Relaxed point defects in Cs2In2SiSe6 (I4/mcm)

Each is one defect in a periodic cell, named by the atoms that it adds and removes. Nearby atoms may have rearranged, and its site needn't be the most stable one. Unless it was free, the lattice is the bulk crystal's, which may come from another functional.

One Cs vacancy (Cs23In24Se72Si12, charge -1), relaxed in r2SCAN:
131
Lattice="13.3215 4.4405 9.8504 4.4405 13.3215 -9.8504 -4.4405 13.3215 9.8504" pbc="T T T"
Se 3.242 10.284 -6.313
Se 5.648 16.387 -6.304
Si 4.447 8.912 -4.943
Si 4.432 17.757 -4.944
Se 3.131 7.63 -3.553
Se 11.987 16.475 -3.555
Se 5.737 19.044 -3.551
Se 5.782 10.134 -3.519
Se 7.636 14.652 -3.532
Se 3.095 16.533 -3.525
Cs 4.43 13.338 -2.358
Cs 8.884 17.751 -2.076
In 4.45 8.867 -1.673
In 8.894 13.327 -1.677
In 13.297 17.707 -1.653
In 4.429 17.789 -1.675
Se 1.398 5.812 0.02
Se 5.85 7.443 0.01
Se 3.027 10.291 -0.007
Se 7.471 11.91 -0.009
Se 1.409 14.725 -0.013
Se 10.309 14.725 0.009
Se 14.663 16.235 -0.012
Se 5.852 16.362 -0.014
Se 3.038 19.209 0.01
Se 11.945 19.175 0.023
Se 7.454 20.797 -0.001
Se 1.532 23.542 -0.031
In -0.034 4.368 1.676
In 4.44 8.879 1.663
In -0.004 13.335 1.673
In 8.882 13.317 1.663
In 13.389 17.742 1.678
In 4.454 17.779 1.66
In 8.885 22.197 1.673
In 0.035 22.28 1.676
Cs 4.423 13.333 2.03
Cs -0.007 8.874 2.077
Cs 8.875 8.896 2.104
Cs 8.877 17.731 2.095
Cs 0.041 17.777 2.081
Cs 4.401 22.243 2.15
Cs 4.399 4.403 2.195
Cs 13.38 13.345 2.213
Cs 13.359 22.175 2.191
Se -1.28 5.755 3.529
Se 3.135 7.615 3.543
Se 5.73 10.187 3.529
Se 1.265 12.031 3.547
Se 10.166 12.025 3.54
Se 7.577 14.597 3.536
Se -1.272 14.659 3.532
Se 3.17 16.473 3.525
Se 12.01 16.49 3.533
Se 5.743 19.059 3.537
Se 1.28 20.906 3.538
Se 10.163 20.89 3.543
Se 7.598 23.489 3.547
Se 3.059 25.419 3.535
Se 7.63 5.749 3.553
Se 14.695 18.98 3.551
Si 4.439 8.899 4.923
Si 13.304 8.852 4.946
Si 8.873 13.314 4.927
Si -0.006 13.351 4.933
Si 4.452 17.763 4.922
Si 13.327 17.761 4.912
Si 8.882 22.189 4.934
Si 4.425 26.637 4.902
Se 10.216 5.652 6.349
Se 5.725 7.595 6.306
Se 3.16 10.196 6.318
Se 12.028 10.197 6.296
Se 7.587 12.023 6.322
Se -1.332 12.119 6.331
Se 1.334 14.622 6.292
Se 10.165 14.605 6.316
Se 14.555 16.422 6.329
Se 5.743 16.477 6.316
Se 3.156 19.051 6.308
Se 12.039 19.065 6.31
Se 7.592 20.901 6.329
Se 10.182 23.474 6.321
Se 5.712 25.336 6.301
Se 14.607 25.3 6.294
Cs 8.896 8.84 7.726
Cs -0.026 8.912 7.687
Cs 4.443 13.343 7.738
Cs -0.046 17.766 7.697
Cs 8.908 26.656 7.716
Cs 13.295 13.314 7.802
Cs 8.899 17.738 7.782
Cs 4.431 22.195 7.766
Cs 13.338 22.207 7.796
In 4.439 8.884 8.184
In 13.263 8.887 8.198
In 8.881 13.313 8.189
In 0.016 13.385 8.186
In 13.294 17.749 8.18
In 4.444 17.767 8.185
In 8.884 22.199 8.198
In 13.374 26.614 8.192
Se 11.783 7.532 9.839
Se -1.352 14.853 9.827
Se 3.023 16.362 9.847
Se 5.87 10.284 9.854
Se 1.369 11.916 9.854
Se 10.285 11.889 9.855
Se 7.476 14.738 9.857
Se 11.88 16.356 9.877
Se 5.869 19.168 9.861
Se 10.295 20.769 9.865
Se 7.481 23.626 9.867
Se 11.92 25.267 9.881
In -0.079 13.343 11.515
In 8.887 13.315 11.525
In 4.445 17.758 11.526
In 8.887 22.194 11.534
Cs 4.429 13.326 11.938
Cs 8.894 17.748 12.104
Se 7.576 12.058 13.399
Se 1.301 14.588 13.373
Se 10.206 14.584 13.385
Se 5.717 16.439 13.387
Se 7.555 20.918 13.385
Se 10.202 23.433 13.417
Si 8.897 13.323 14.789
Si 4.453 17.745 14.793
Se 7.669 14.649 16.191
Se 10.086 20.845 16.202
Cs 8.878 17.75 18.115

In in place of one Si atom (Cs24In25Se72Si11, charge -1), relaxed in r2SCAN:
132
Lattice="13.3215 4.4405 9.8504 4.4405 13.3215 -9.8504 -4.4405 13.3215 9.8504" pbc="T T T"
Cs 4.43 13.322 -7.763
Se 3.156 10.169 -6.321
In 4.434 17.762 -4.936
Se 7.591 14.614 -3.557
Se 3.15 7.593 -3.543
Se 5.732 10.172 -3.54
Se 12.026 16.472 -3.535
Se 3.032 16.357 -3.259
Se 5.836 19.166 -3.26
Cs 4.447 13.321 -2.101
Cs 8.874 17.758 -2.096
In 4.438 8.884 -1.668
In 8.87 13.335 -1.674
In 13.314 17.763 -1.661
In 4.435 17.761 -1.599
Se 1.431 5.872 -0.117
Se 5.865 7.475 -0.003
Se 3.031 10.301 0.001
Se 7.468 11.906 -0.002
Se 1.412 14.731 0.032
Se 10.302 14.737 -0.004
Se 14.725 16.34 0.003
Se 11.901 19.171 0.008
Se 7.473 20.792 0.031
Se 1.417 23.616 -0.012
Se 5.869 16.33 0.102
Se 3.006 19.195 0.102
In -0.002 4.438 1.582
In 4.436 8.876 1.673
In -0.007 13.314 1.677
In 8.879 13.328 1.661
In 4.439 17.764 1.711
In 13.328 17.77 1.68
In 0.009 22.201 1.658
In 8.892 22.214 1.672
Cs 4.436 4.451 2.095
Cs 0.011 8.887 2.094
Cs 8.873 8.882 2.12
Cs 4.431 13.333 2.114
Cs 13.322 13.33 2.118
Cs 0.018 17.755 2.106
Cs 8.867 17.768 2.111
Cs 4.452 22.185 2.101
Cs 13.321 22.194 2.087
Se 1.401 3.035 3.243
Se -1.406 5.845 3.238
Se 7.588 5.731 3.541
Se 3.151 7.591 3.549
Se 5.731 10.177 3.537
Se 10.172 12.032 3.527
Se -1.299 14.614 3.541
Se 7.589 14.612 3.537
Se 12.026 16.474 3.542
Se 1.295 20.91 3.533
Se 10.178 20.918 3.545
Se 7.593 23.501 3.543
Se 3.165 25.339 3.532
Se 1.283 12.03 3.552
Se 3.146 16.467 3.584
Se 5.735 19.058 3.583
Se 14.614 19.052 3.557
Si 8.879 4.438 4.928
Si 4.444 8.883 4.932
Si -0.009 13.324 4.931
Si 8.882 13.32 4.92
Si 13.319 17.76 4.938
Si 0.004 22.201 4.919
Si 8.883 22.208 4.925
Si 4.447 26.639 4.92
Si 4.44 17.763 4.957
Se 10.167 5.729 6.316
Se 5.74 7.598 6.32
Se 3.154 10.177 6.317
Se 12.024 10.18 6.253
Se -1.301 12.032 6.315
Se 7.59 12.028 6.305
Se 1.285 14.616 6.316
Se 10.177 14.609 6.306
Se 5.735 16.469 6.341
Se 14.604 16.461 6.325
Se 12.024 19.049 6.323
Se 3.143 19.054 6.342
Se 7.59 20.912 6.31
Se 10.175 23.499 6.313
Se 5.734 25.354 6.321
Se 14.612 25.352 6.286
Cs 8.896 8.88 7.74
Cs 4.437 13.316 7.731
Cs 13.325 13.306 7.742
Cs -0.022 17.764 7.74
Cs 8.886 17.758 7.73
Cs 4.44 22.207 7.729
Cs 8.882 26.646 7.729
Cs -0.006 8.887 7.751
Cs 13.321 22.21 7.75
In 13.319 8.884 8.123
In 4.426 8.868 8.188
In -0.004 13.318 8.184
In 8.878 13.324 8.177
In 4.438 17.76 8.203
In 13.332 17.774 8.194
In 8.883 22.205 8.174
In 13.333 26.632 8.17
Se 11.888 7.448 9.729
Se 5.855 10.302 9.839
Se 10.296 11.91 9.82
Se -1.415 14.736 9.831
Se 7.463 14.74 9.849
Se 11.898 16.35 9.847
Se 10.296 20.777 9.832
Se 7.46 23.622 9.834
Se 11.903 25.234 9.845
Se 1.421 11.911 9.856
Se 3.024 16.34 9.863
Se 5.856 19.183 9.862
In -0.007 13.334 11.515
In 8.892 13.312 11.506
In 4.439 17.761 11.525
In 8.881 22.199 11.489
Cs 4.442 13.321 11.954
Cs 8.879 17.764 11.963
Se 10.177 23.494 13.347
Se 7.579 12.042 13.375
Se 1.305 14.604 13.385
Se 10.162 14.623 13.376
Se 5.733 16.469 13.392
Se 7.584 20.91 13.352
Si 8.88 22.205 14.734
Si 8.876 13.327 14.763
Se 10.175 20.908 16.105
Se 7.592 14.615 16.163
Cs 8.878 17.779 17.59
